Relaxed structures: SiH3Cl

In SiH3Cl at 4 GPa, every Si atom was replaced by Ge or Sn. Each began in the structure of SiH3Cl, and the atoms and the lattice relaxed at 4 GPa within its symmetry.

SiH3Cl (Cmc21), at 4 GPa, relaxed in HSE06+D3 (VASP):
{"group": "Cmc2_1", "cell": {"a": 6.406, "b": 5.104, "c": 7.724}, "sites": [["Cl", "4a", 0, 0.3399, 0.6955], ["H", "4a", 0, 0.1905, 0.0847], ["H", "8b", 0.19, 0.1163, 0.3989], ["Si", "4a", 0, 0.0647, 0.4984]]}

SiH3Cl (Cmc21), at 4 GPa, relaxed in rVV10 (our DFT code):
{"group": "Cmc2_1", "cell": {"a": 6.31, "b": 5.089, "c": 7.761}, "sites": [["Cl", "4a", 0, 0.3454, 0.6956], ["H", "4a", 0, 0.193, 0.0863], ["H", "8b", 0.1941, 0.1148, 0.3985], ["Si", "4a", 0, 0.0621, 0.4974]]}

SiH3Cl (Cmc21), at 4 GPa, relaxed in r2SCAN+D3(BJ) (our DFT code):
{"group": "Cmc2_1", "cell": {"a": 6.303, "b": 5.085, "c": 7.735}, "sites": [["Cl", "4a", 0, 0.3442, 0.6944], ["H", "4a", 0, 0.1903, 0.0857], ["H", "8b", 0.1928, 0.115, 0.3988], ["Si", "4a", 0, 0.0648, 0.4986]]}

SiH3Cl (Cmc21), at 4 GPa, relaxed in PBEsol+D3(BJ)+SOC (VASP):
{"group": "Cmc2_1", "cell": {"a": 6.233, "b": 4.943, "c": 7.445}, "sites": [["Cl", "4a", 0, 0.332, 0.7027], ["H", "4a", 0, 0.2156, 0.0904], ["H", "8b", 0.1993, 0.1107, 0.395], ["Si", "4a", 0, 0.0454, 0.4933]]}

SiH3Cl (Cmc21), at 4 GPa, relaxed in r2SCAN+rVV10 (VASP):
{"group": "Cmc2_1", "cell": {"a": 6.277, "b": 5.077, "c": 7.73}, "sites": [["Cl", "4a", 0, 0.3454, 0.6941], ["H", "4a", 0, 0.1902, 0.0862], ["H", "8b", 0.1937, 0.115, 0.3987], ["Si", "4a", 0, 0.0652, 0.4987]]}

SiH3Cl (Cmc21), at 4 GPa, relaxed in vdW-DF-cx (SIESTA):
{"group": "Cmc2_1", "cell": {"a": 6.346, "b": 5.042, "c": 7.616}, "sites": [["Cl", "4a", 0, 0.3341, 0.7016], ["H", "4a", 0, 0.2111, 0.0894], ["H", "8b", 0.1977, 0.1117, 0.396], ["Si", "4a", 0, 0.0472, 0.4934]]}

GeH3Cl (Cmc21), at 4 GPa, relaxed in PBEsol+D3(BJ)+SOC (VASP):
{"group": "Cmc2_1", "cell": {"a": 6.359, "b": 4.969, "c": 7.456}, "sites": [["Cl", "4a", 0, 0.3442, 0.7091], ["Ge", "4a", 0, 0.0333, 0.4838], ["H", "4a", 0, 0.22, 0.1003], ["H", "8b", 0.2049, 0.1156, 0.3916]]}

SnH3Cl (Cmc21), at 4 GPa, relaxed in HSE06+D3 (VASP):
{"group": "Cmc2_1", "cell": {"a": 6.985, "b": 5.257, "c": 7.935}, "sites": [["Cl", "4a", 0, 0.3278, 0.7144], ["H", "4a", 0, 0.2353, 0.1036], ["H", "8b", 0.2066, 0.1252, 0.3932], ["Sn", "4a", 0, 0.0145, 0.4718]]}

SnH3Cl (Cmc21), at 4 GPa, relaxed in rVV10 (our DFT code):
{"group": "Cmc2_1", "cell": {"a": 6.891, "b": 5.262, "c": 7.998}, "sites": [["Cl", "4a", 0, 0.3397, 0.7136], ["H", "4a", 0, 0.2347, 0.1078], ["H", "8b", 0.212, 0.1243, 0.3913], ["Sn", "4a", 0, 0.0146, 0.4723]]}

SnH3Cl (Cmc21), at 4 GPa, relaxed in r2SCAN+D3(BJ) (our DFT code):
{"group": "Cmc2_1", "cell": {"a": 6.935, "b": 5.234, "c": 7.925}, "sites": [["Cl", "4a", 0, 0.3308, 0.7146], ["H", "4a", 0, 0.235, 0.1052], ["H", "8b", 0.2083, 0.1262, 0.3929], ["Sn", "4a", 0, 0.0131, 0.4706]]}

SnH3Cl (Cmc21), at 4 GPa, relaxed in PBEsol+D3(BJ)+SOC (VASP):
{"group": "Cmc2_1", "cell": {"a": 6.731, "b": 5.141, "c": 7.753}, "sites": [["Cl", "4a", 0, 0.3429, 0.7146], ["H", "4a", 0, 0.2374, 0.1145], ["H", "8b", 0.2171, 0.1261, 0.3887], ["Sn", "4a", 0, 0.0111, 0.4699]]}

SnH3Cl (Cmc21), at 4 GPa, relaxed in r2SCAN+rVV10 (VASP):
{"group": "Cmc2_1", "cell": {"a": 6.911, "b": 5.232, "c": 7.905}, "sites": [["Cl", "4a", 0, 0.3316, 0.7143], ["H", "4a", 0, 0.2356, 0.1068], ["H", "8b", 0.2098, 0.1257, 0.3924], ["Sn", "4a", 0, 0.0121, 0.4703]]}

SnH3Cl (Cmc21), at 4 GPa, relaxed in vdW-DF-cx (SIESTA):
{"group": "Cmc2_1", "cell": {"a": 6.804, "b": 5.298, "c": 7.923}, "sites": [["Cl", "4a", 0, 0.3402, 0.7124], ["H", "4a", 0, 0.237, 0.1122], ["H", "8b", 0.2161, 0.1163, 0.3896], ["Sn", "4a", 0, 0.0092, 0.4725]]}
